Relaxed structures from a DFT study of interstitial H at the coincidence interface of RuAl(110) with N-terminated TiN(111)

They can include metastable forms and reference structures, such as a clean host or a free molecule. Learned potentials proposed many of the starting structures, and made any amorphous part.

A slab (Al78HN84Ru78Ti63), relaxed in r2SCAN with the first 68 atoms held:
304
Lattice="-2.9827 8.4365 0 -17.8964 -4.2182 0 0 0 32.23" pbc="T T F"
Ti -1.321 0.802 12.336
Ti -6.276 -0.769 12.412
Ti -9.238 -0.168 12.442
Ti -15.205 1.019 12.412
Ti -4.257 1.421 12.355
Ti -18.213 1.636 12.414
Ti -8.235 4.855 12.425
Ti -11.225 5.445 12.398
Ti -3.301 6.458 12.401
Ti -11.24 -2.417 12.469
Ti -17.233 -1.185 12.519
Ti -12.188 0.432 12.473
Ti -7.21 2.055 12.483
Ti -10.185 2.658 12.524
Ti -13.209 3.204 12.53
Ti -16.2 3.789 12.487
Ti -5.223 4.242 12.515
Ti -19.212 4.401 12.464
Ti -6.272 7.06 12.455
Ti -14.247 -1.791 12.582
Ti -2.273 3.633 12.556
N -3.921 3.05 13.396
N -17.866 3.3 13.392
N -6.909 3.782 13.394
N -1.998 5.39 13.387
N -2.969 8.17 13.4
N -2.942 0.342 13.499
N -0.981 2.365 13.473
N -14.887 2.618 13.476
N -9.933 4.431 13.505
N -4.916 5.973 13.455
N -12.853 -2.908 13.636
N -15.898 -2.361 13.563
N -10.828 -0.698 13.597
N -16.986 0.495 13.564
N -5.899 0.877 13.577
N -8.864 1.602 13.601
N -11.845 2.06 13.577
N -12.892 4.904 13.593
N -7.933 -1.406 13.687
N -13.88 -0.031 13.684
N -7.905 6.545 13.69
Ru -12.301 -0.96 15.003
Ru -15.267 -0.964 15.062
Ru -9.402 -0.799 15.101
Ru -6.415 -0.804 15.058
Al -1.974 1.276 15.077
Ru -9.4 3.31 15.141
Ru -12.399 3.364 15.148
Al -10.833 5.459 15.139
Al -16.813 -3.007 15.232
Ru -18.279 -0.886 15.155
Al -13.861 1.266 15.199
Al -10.934 1.277 15.225
Ru -6.46 3.392 15.242
Ru -6.472 7.604 15.171
Al -13.825 -3.034 15.338
Al -16.813 1.253 15.299
Al -7.927 1.266 15.298
Al -4.974 1.277 15.258
Ru -18.278 3.332 15.291
Ru -3.528 3.348 15.3
Ru -15.349 3.351 15.258
Al -13.794 5.417 15.286
Al -1.943 5.439 15.27
Al -7.901 5.463 15.307
Al -4.966 5.511 15.307
Ru -3.383 7.598 15.253
N -15.861 -2.291 6.54
N -7.932 -1.292 6.541
N -2.956 0.321 6.5
N -16.856 0.518 6.537
N -5.947 0.921 6.52
N -8.925 1.518 6.549
N -0.953 2.533 6.512
N -3.948 3.134 6.51
N -17.85 3.334 6.534
N -6.937 3.728 6.523
N -9.92 4.326 6.541
N -1.95 5.341 6.513
N -4.942 5.941 6.506
N -7.932 6.54 6.517
N -2.943 8.157 6.505
N -12.887 -2.898 6.559
N -10.907 -0.689 6.56
N -13.879 -0.088 6.559
N -11.898 2.117 6.563
N -14.871 2.724 6.558
N -12.898 4.931 6.558
Ti -2.616 2.022 7.247
Ti -4.606 7.643 7.237
Ti -14.541 -3.407 7.305
Ti -17.523 -2.799 7.264
Ti -9.58 -1.805 7.302
Ti -12.554 -1.201 7.317
Ti -15.535 -0.594 7.3
Ti -4.616 -0.192 7.251
Ti -18.522 0.012 7.269
Ti -7.595 0.407 7.294
Ti -10.569 1.007 7.322
Ti -13.548 1.609 7.317
Ti -16.531 2.217 7.289
Ti -5.604 2.622 7.268
Ti -19.515 2.822 7.255
Ti -8.588 3.219 7.293
Ti -11.57 3.817 7.309
Ti -14.549 4.422 7.316
Ti -3.613 4.832 7.263
Ti -6.6 5.428 7.264
Ti -9.584 6.028 7.278
N -17.191 -1.181 8.83
N -6.275 -0.771 8.814
N -9.256 -0.168 8.844
N -1.297 0.831 8.791
N -4.285 1.433 8.797
N -18.181 1.626 8.824
N -7.264 2.037 8.829
N -2.278 3.647 8.799
N -16.194 3.843 8.845
N -5.275 4.248 8.796
N -19.182 4.445 8.815
N -8.261 4.843 8.814
N -11.241 5.444 8.837
N -3.276 6.45 8.797
N -6.273 7.054 8.795
N -11.236 -2.387 8.858
N -14.208 -1.79 8.858
N -12.23 0.42 8.86
N -15.201 1.017 8.852
N -10.243 2.634 8.852
N -13.215 3.235 8.858
Ti -2.967 0.285 9.872
Ti -16.838 0.489 9.937
Ti -5.959 0.9 9.931
Ti -0.97 2.509 9.912
Ti -3.957 3.105 9.932
Ti -17.835 3.295 9.937
Ti -9.91 4.327 9.944
Ti -1.953 5.312 9.922
Ti -4.971 5.922 9.925
Ti -7.962 6.53 9.937
Ti -2.923 8.119 9.873
Ti -12.879 -2.907 9.996
Ti -15.857 -2.312 9.978
Ti -7.937 -1.312 9.962
Ti -10.868 -0.714 9.985
Ti -13.838 -0.125 9.98
Ti -8.911 1.513 9.996
Ti -11.892 2.108 9.993
Ti -14.867 2.703 9.969
Ti -6.926 3.719 9.95
Ti -12.897 4.931 9.97
N -17.523 -2.856 11.131
N -2.616 1.968 11.119
N -19.529 2.787 11.119
N -3.614 4.775 11.132
N -6.596 5.405 11.148
N -4.628 7.589 11.108
N -9.574 -1.838 11.206
N -12.56 -1.253 11.249
N -15.541 -0.675 11.231
N -4.615 -0.252 11.157
N -18.523 -0.066 11.171
N -7.584 0.37 11.21
N -10.566 0.978 11.226
N -13.549 1.544 11.21
N -16.536 2.158 11.172
N -5.601 2.583 11.156
N -8.591 3.196 11.189
N -11.568 3.767 11.205
N -14.53 4.357 11.218
N -17.51 4.993 11.195
N -9.571 6.003 11.164
Ru -12.37 1.203 17.228
Ru -0.471 1.229 17.235
Ru -9.419 5.467 17.227
Ru -15.367 -2.991 17.288
Al -16.831 -0.887 17.312
Al -13.864 -0.892 17.309
Al -10.89 -0.876 17.33
Al -7.874 -0.868 17.345
Al -4.926 -0.861 17.339
Ru -18.328 1.231 17.276
Ru -15.32 1.201 17.251
Ru -9.407 1.205 17.278
Ru -6.418 1.233 17.292
Ru -3.414 1.262 17.251
Al -13.822 3.342 17.315
Al -10.876 3.336 17.274
Al -7.936 3.34 17.343
Al -1.892 3.35 17.336
Ru -3.436 5.449 17.284
Ru -15.323 5.47 17.301
Ru -12.342 5.484 17.254
Ru -6.437 5.462 17.316
Al -4.968 7.565 17.326
Al -19.857 3.338 17.374
Al -16.819 3.34 17.385
Al -4.946 3.353 17.417
Al -16.869 -2.989 19.396
Al -13.862 -2.989 19.413
Ru -18.331 -0.877 19.418
Ru -15.355 -0.879 19.406
Ru -12.375 -0.877 19.416
Ru -9.392 -0.877 19.426
Ru -6.406 -0.871 19.425
Al -16.835 1.236 19.395
Al -13.852 1.233 19.394
Al -10.892 1.23 19.4
Al -7.911 1.232 19.416
Al -4.907 1.241 19.405
Al -1.932 1.236 19.393
Ru -18.34 3.348 19.435
Ru -15.335 3.343 19.417
Ru -12.358 3.34 19.387
Ru -9.407 3.34 19.404
Ru -6.431 3.337 19.447
Ru -3.414 3.34 19.439
Al -13.841 5.45 19.413
Al -4.926 5.449 19.413
Al -10.877 5.455 19.403
Al -7.925 5.451 19.406
Al -1.932 5.456 19.407
Ru -6.415 7.567 19.426
Ru -3.444 7.564 19.424
Ru -15.361 -2.988 21.53
Al -16.841 -0.875 21.527
Al -13.87 -0.879 21.526
Al -10.883 -0.877 21.526
Al -7.902 -0.873 21.528
Al -4.917 -0.872 21.534
Ru -18.333 1.234 21.52
Ru -15.349 1.233 21.52
Ru -12.374 1.229 21.527
Ru -9.398 1.232 21.53
Ru -6.411 1.234 21.534
Ru -3.422 1.238 21.531
Ru -0.444 1.238 21.537
Al -19.835 3.341 21.522
Al -16.84 3.343 21.517
Al -13.848 3.342 21.511
Al -10.887 3.342 21.519
Al -7.917 3.343 21.532
Al -4.919 3.341 21.533
Al -1.927 3.345 21.533
Ru -3.432 5.445 21.52
Ru -15.352 5.452 21.529
Ru -12.368 5.452 21.529
Ru -9.394 5.454 21.534
Ru -6.415 5.45 21.53
Al -4.924 7.564 21.53
Al -16.85 -2.991 23.641
Al -13.865 -2.986 23.63
Ru -18.336 -0.869 23.631
Ru -15.357 -0.88 23.628
Ru -12.375 -0.878 23.622
Ru -9.393 -0.874 23.625
Ru -6.413 -0.872 23.625
Al -16.837 1.233 23.62
Al -13.866 1.231 23.634
Al -10.887 1.234 23.635
Al -7.906 1.235 23.633
Al -4.917 1.232 23.634
Al -1.933 1.229 23.643
Ru -18.335 3.336 23.617
Ru -15.348 3.345 23.609
Ru -12.374 3.342 23.619
Ru -9.397 3.343 23.625
Ru -6.413 3.341 23.627
Ru -3.426 3.341 23.628
Al -4.922 5.445 23.634
Al -1.934 5.446 23.616
Al -13.859 5.453 23.63
Al -10.884 5.452 23.638
Al -7.903 5.453 23.639
Ru -3.428 7.546 23.617
Ru -6.409 7.562 23.626
Ru -15.341 -2.981 25.725
Al -16.86 -0.873 25.723
Al -13.866 -0.868 25.717
Al -10.88 -0.867 25.712
Al -7.901 -0.874 25.712
Al -4.924 -0.881 25.709
Ru -15.37 1.233 25.725
Ru -12.378 1.235 25.729
Ru -9.392 1.235 25.73
Ru -6.412 1.236 25.726
Ru -3.447 1.23 25.729
Ru -18.341 1.295 25.705
Al -13.867 3.343 25.704
Al -10.888 3.342 25.712
Al -7.901 3.347 25.714
Al -4.914 3.35 25.716
Al -1.928 3.345 25.72
Al -19.849 3.383 25.694
Al -16.822 3.369 25.697
Ru -9.396 5.448 25.732
Ru -15.344 5.465 25.723
Ru -12.376 5.454 25.73
Ru -6.402 5.452 25.729
Ru -3.408 5.454 25.722
Al -4.914 7.573 25.7
Ru -0.452 1.282 25.757
H -18.384 -1.768 26.95
